Relaxed surfaces of CuSi (Immm)

Miller indices refer to the conventional cell with roughly a = 2.5 Å, b = 3.6 Å, c = 12.1 Å. A slab's termination, or an adsorbate's site, needn't be the most stable one. Unless it was free, the lattice is the bulk crystal's, which may come from another functional.

A (001) slab (6 Cu and 6 Si atoms), relaxed in PBEsol:
12
Lattice="2.5124 0 0 0 3.6053 0 0 0 30.6537" pbc="T T F"
Cu 0 0 7.377
Si 1.256 1.803 8.07
Si 1.256 1.803 10.468
Cu 0 0 11.495
Cu 1.256 1.803 13.103
Si 0 0 14.122
Si 0 0 16.532
Cu 1.256 1.803 17.551
Cu 0 0 19.158
Si 1.256 1.803 20.185
Si 1.256 1.803 22.584
Cu 0 0 23.277

A (110) slab (14 Cu and 14 Si atoms), relaxed in PBEsol:
28
Lattice="4.3943 0 0 -2.1972 6.0376 0 0 0 26.5076" pbc="T T F"
Si 2.225 1.25 7.018
Si 0.028 4.787 7.018
Cu 0.01 2.333 7.053
Cu 2.207 3.705 7.053
Si 0.809 1.194 9.037
Si -1.388 4.844 9.037
Cu 3 2.2 9.172
Cu 0.802 3.838 9.172
Si 3.728 1.194 11.188
Cu 1.516 2.213 11.187
Cu -0.681 3.825 11.187
Si 1.531 4.843 11.188
Si 2.282 1.196 13.254
Cu 0.085 2.212 13.254
Cu 2.282 3.826 13.254
Si 0.085 4.841 13.254
Si 0.836 1.194 15.319
Cu 3.049 2.213 15.32
Cu 0.852 3.825 15.32
Si -1.361 4.843 15.319
Cu 1.565 2.2 17.335
Cu -0.632 3.838 17.335
Si 3.756 1.194 17.471
Si 1.558 4.844 17.471
Si 2.339 1.25 19.489
Cu 0.16 2.333 19.454
Cu 2.357 3.705 19.454
Si 0.142 4.787 19.489

A (017) slab (14 Cu and 14 Si atoms), relaxed in PBEsol:
28
Lattice="2.5124 0 0 1.2562 13.9886 0 0 0 24.3681" pbc="T T F"
Si 2.512 7.37 7.114
Cu 1.256 9.335 7.566
Si 2.512 3.156 7.817
Cu 1.256 1.132 8.072
Si 2.512 10.967 8.72
Cu 1.256 12.977 8.709
Si 2.512 6.549 9.342
Cu 1.256 4.483 9.468
Cu 2.512 2.274 10.187
Si 1.256 0.205 10.38
Si 2.512 9.875 10.875
Cu 1.256 7.794 11.045
Cu 2.512 5.526 11.757
Si 1.256 3.47 11.891
Si 2.512 13.103 12.477
Cu 1.256 11.048 12.611
Cu 2.512 8.78 13.324
Si 1.256 6.699 13.493
Si 1.256 2.38 13.988
Cu 2.512 0.311 14.181
Cu 2.512 12.091 14.9
Si 1.256 10.025 15.026
Si 1.256 5.607 15.648
Cu 2.512 3.597 15.659
Cu 1.256 1.453 16.296
Si 1.256 13.418 16.551
Cu 2.512 7.239 16.803
Si 1.256 9.204 17.255

A (015) slab (14 Cu and 14 Si atoms), relaxed in PBEsol:
28
Lattice="2.5124 0 0 1.2562 10.8486 0 0 0 28.1685" pbc="T T F"
Si 1.256 7.796 6.939
Cu 2.512 9.669 7.679
Si 1.256 6.523 8.938
Si 2.512 0.305 9.024
Cu 2.512 4.514 9.026
Cu 1.256 2.294 9.333
Cu 2.512 7.64 10.762
Si 1.256 9.722 10.956
Si 2.512 3.268 11.148
Cu 1.256 5.325 11.322
Cu 2.512 10.686 12.839
Si 2.512 1.883 13.094
Si 2.512 6.325 13.106
Cu 1.256 8.372 13.234
Cu 1.256 2.88 14.934
Si 2.512 4.927 15.062
Si 2.512 9.369 15.074
Cu 2.512 0.567 15.329
Cu 1.256 5.927 16.847
Si 2.512 7.984 17.021
Si 1.256 1.53 17.212
Cu 2.512 3.612 17.406
Cu 1.256 8.958 18.835
Si 1.256 0.098 19.144
Cu 2.512 6.738 19.143
Si 1.256 4.729 19.231
Cu 2.512 1.583 20.49
Si 1.256 3.456 21.23
